Relaxed structures from a DFT study of Al on Si's site next to interstitial Cr in Si (Fd-3m)

They can include metastable forms, forms that only their symmetry keeps from distorting, and reference structures, such as a clean host or a free molecule. Many lattices were held, and may come from another functional. Learned potentials proposed many of the starting structures, and made any amorphous part.

A supercell with the defect (1 Al, 1 Cr and 215 Si atoms, charge +1, net moment 4 μB), relaxed in HSE06:
217
Lattice="16.3327 0 0 0 0 16.3327 0 -16.3327 0" pbc="T T T"
Si 0.68 -15.653 0.678
Si 6.129 -15.653 0.678
Si 11.556 -15.654 0.683
Si 3.406 -12.927 0.68
Si 8.854 -12.927 0.687
Si 14.288 -12.927 0.677
Si 0.68 -10.204 0.678
Si 6.129 -10.204 0.686
Si 11.57 -10.206 0.68
Si 3.406 -7.479 0.687
Si 8.847 -7.486 0.681
Si 14.29 -7.488 0.68
Si 0.679 -4.777 0.683
Si 6.127 -4.762 0.68
Si 11.567 -4.766 0.682
Si 3.406 -2.045 0.677
Si 8.844 -2.043 0.681
Si 14.285 -2.048 0.681
Si 4.771 -14.288 2.035
Si 10.2 -14.293 2.042
Si 15.65 -14.29 2.032
Si 2.045 -11.562 2.035
Si 7.49 -11.566 2.042
Si 12.929 -11.567 2.039
Si 4.767 -8.842 2.042
Si 10.209 -8.847 2.041
Si 15.653 -8.845 2.04
Si 2.039 -6.133 2.041
Si 7.487 -6.124 2.041
Si 12.929 -6.127 2.039
Si 4.765 -3.403 2.039
Si 10.206 -3.403 2.04
Si 15.647 -3.412 2.034
Si 2.043 -0.683 2.032
Si 7.488 -0.68 2.04
Si 12.92 -0.686 2.034
Si 3.407 -15.655 3.387
Si 8.845 -15.653 3.406
Si 14.283 -15.652 3.384
Si 0.677 -12.926 3.387
Si 6.129 -12.929 3.4
Si 11.552 -12.925 3.387
Si 3.404 -10.204 3.4
Si 8.847 -10.206 3.404
Si 14.286 -10.201 3.397
Si 0.679 -7.488 3.405
Si 6.127 -7.486 3.404
Si 11.568 -7.486 3.402
Si 3.408 -4.781 3.387
Si 8.847 -4.765 3.402
Si 14.289 -4.769 3.402
Si 0.68 -2.05 3.383
Si 6.131 -2.046 3.398
Si 11.563 -2.043 3.402
Si 2.056 -14.276 4.737
Si 12.897 -14.304 4.728
Si 15.661 -11.557 4.749
Si 2.028 -3.437 4.728
Si 4.775 -0.672 4.75
Si 15.639 -0.694 4.735
Si 7.487 -14.289 4.762
Si 4.772 -11.561 4.754
Si 10.205 -11.567 4.763
Si 2.044 -8.845 4.761
Si 7.488 -8.845 4.763
Si 12.928 -8.845 4.763
Si 4.765 -6.128 4.763
Si 10.207 -6.125 4.762
Si 15.648 -6.13 4.764
Si 7.488 -3.404 4.763
Si 12.924 -3.409 4.756
Si 10.203 -0.685 4.765
Si 14.212 -12.886 6.05
Si 3.445 -2.121 6.05
Si 0.68 -15.651 6.061
Si 11.561 -15.653 6.125
Si 6.128 -15.65 6.125
Si 3.409 -12.923 6.107
Si 8.845 -12.929 6.125
Si 0.683 -10.203 6.123
Si 6.127 -10.206 6.125
Si 11.561 -10.2 6.122
Si 3.404 -7.488 6.125
Si 8.847 -7.485 6.124
Si 14.289 -7.49 6.127
Si 0.68 -4.772 6.125
Si 6.132 -4.771 6.122
Si 11.567 -4.766 6.125
Si 8.842 -2.043 6.127
Si 14.287 -2.046 6.109
Si 15.574 -14.24 7.37
Si 2.09 -0.76 7.37
Si 4.759 -14.282 7.472
Si 10.204 -14.291 7.486
Si 2.05 -11.571 7.47
Si 7.484 -11.57 7.486
Si 12.914 -11.555 7.493
Si 4.763 -8.849 7.486
Si 10.205 -8.844 7.486
Si 15.654 -8.849 7.487
Si 2.042 -6.129 7.486
Si 7.489 -6.127 7.486
Si 12.93 -6.126 7.483
Si 4.777 -3.418 7.493
Si 10.207 -3.402 7.483
Si 15.643 -3.402 7.472
Si 7.483 -0.679 7.487
Si 12.932 -0.69 7.472
Si 3.403 -15.7 8.77
Si 8.844 -15.651 8.848
Si 14.282 -15.658 8.846
Si 0.636 -12.927 8.771
Si 11.566 -12.933 8.847
Si 8.847 -10.208 8.848
Si 0.681 -7.489 8.848
Si 6.125 -7.486 8.848
Si 11.569 -7.487 8.847
Si 3.4 -4.768 8.847
Si 8.846 -4.763 8.847
Si 14.292 -4.767 8.847
Si 0.675 -2.054 8.848
Si 11.566 -2.041 8.847
Cr 0.755 -15.576 8.889
Si 6.121 -12.928 8.852
Si 3.404 -10.212 8.852
Si 14.296 -10.211 8.851
Si 6.121 -2.037 8.851
Si 7.485 -14.288 10.207
Si 12.936 -14.282 10.215
Si 10.209 -11.568 10.21
Si 15.655 -11.587 10.21
Si 4.814 -11.519 10.214
Si 2.045 -8.847 10.207
Si 7.507 -8.826 10.208
Si 12.93 -8.849 10.209
Si 4.765 -6.125 10.21
Si 10.208 -6.125 10.207
Si 15.653 -6.128 10.206
Si 2.052 -3.399 10.215
Si 7.484 -3.402 10.209
Si 12.907 -3.426 10.201
Si 4.745 -0.678 10.21
Si 10.205 -0.68 10.206
Si 15.582 -0.753 10.283
Al 2.15 -14.184 10.388
Si 0.641 -15.695 11.633
Si 11.568 -15.655 11.565
Si 6.116 -15.641 11.566
Si 8.846 -12.928 11.57
Si 14.295 -12.934 11.583
Si 0.691 -10.217 11.565
Si 6.16 -10.172 11.575
Si 11.569 -10.208 11.571
Si 3.405 -7.487 11.57
Si 8.857 -7.476 11.573
Si 14.291 -7.489 11.568
Si 0.678 -4.765 11.566
Si 6.125 -4.764 11.571
Si 11.558 -4.774 11.574
Si 14.228 -2.104 11.618
Si 3.399 -2.039 11.583
Si 8.844 -2.041 11.568
Si 3.537 -12.795 11.693
Si 10.209 -14.289 12.927
Si 7.494 -11.563 12.935
Si 12.929 -11.567 12.932
Si 15.655 -8.854 12.923
Si 4.77 -8.838 12.935
Si 10.211 -8.845 12.932
Si 2.044 -6.123 12.927
Si 7.488 -6.122 12.932
Si 12.929 -6.13 12.929
Si 4.766 -3.404 12.933
Si 10.203 -3.403 12.929
Si 15.66 -3.419 12.948
Si 7.479 -0.678 12.922
Si 12.914 -0.673 12.948
Si 4.806 -14.282 12.977
Si 15.633 -14.299 12.958
Si 2.05 -11.527 12.976
Si 2.034 -0.701 12.959
Si 8.845 -15.652 14.285
Si 14.276 -15.652 14.316
Si 3.402 -15.648 14.295
Si 0.685 -12.931 14.294
Si 6.156 -12.924 14.322
Si 11.568 -12.931 14.292
Si 3.409 -10.177 14.322
Si 8.852 -10.205 14.295
Si 14.293 -10.208 14.29
Si 0.681 -7.488 14.285
Si 6.128 -7.481 14.295
Si 11.57 -7.487 14.294
Si 3.402 -4.765 14.292
Si 8.846 -4.763 14.294
Si 14.286 -4.775 14.298
Si 0.68 -2.057 14.316
Si 6.125 -2.04 14.29
Si 11.558 -2.047 14.298
Si 2.044 -14.289 15.656
Si 7.506 -14.29 15.666
Si 12.916 -14.29 15.664
Si 4.77 -11.563 15.659
Si 10.211 -11.567 15.653
Si 15.654 -11.568 15.651
Si 2.042 -8.827 15.666
Si 7.488 -8.845 15.653
Si 12.932 -8.848 15.651
Si 4.766 -6.121 15.653
Si 10.208 -6.125 15.652
Si 15.652 -6.133 15.651
Si 2.043 -3.417 15.664
Si 7.486 -3.4 15.651
Si 12.926 -3.406 15.651
Si 4.765 -0.679 15.651
Si 10.2 -0.68 15.651
Si 15.648 -0.685 15.66
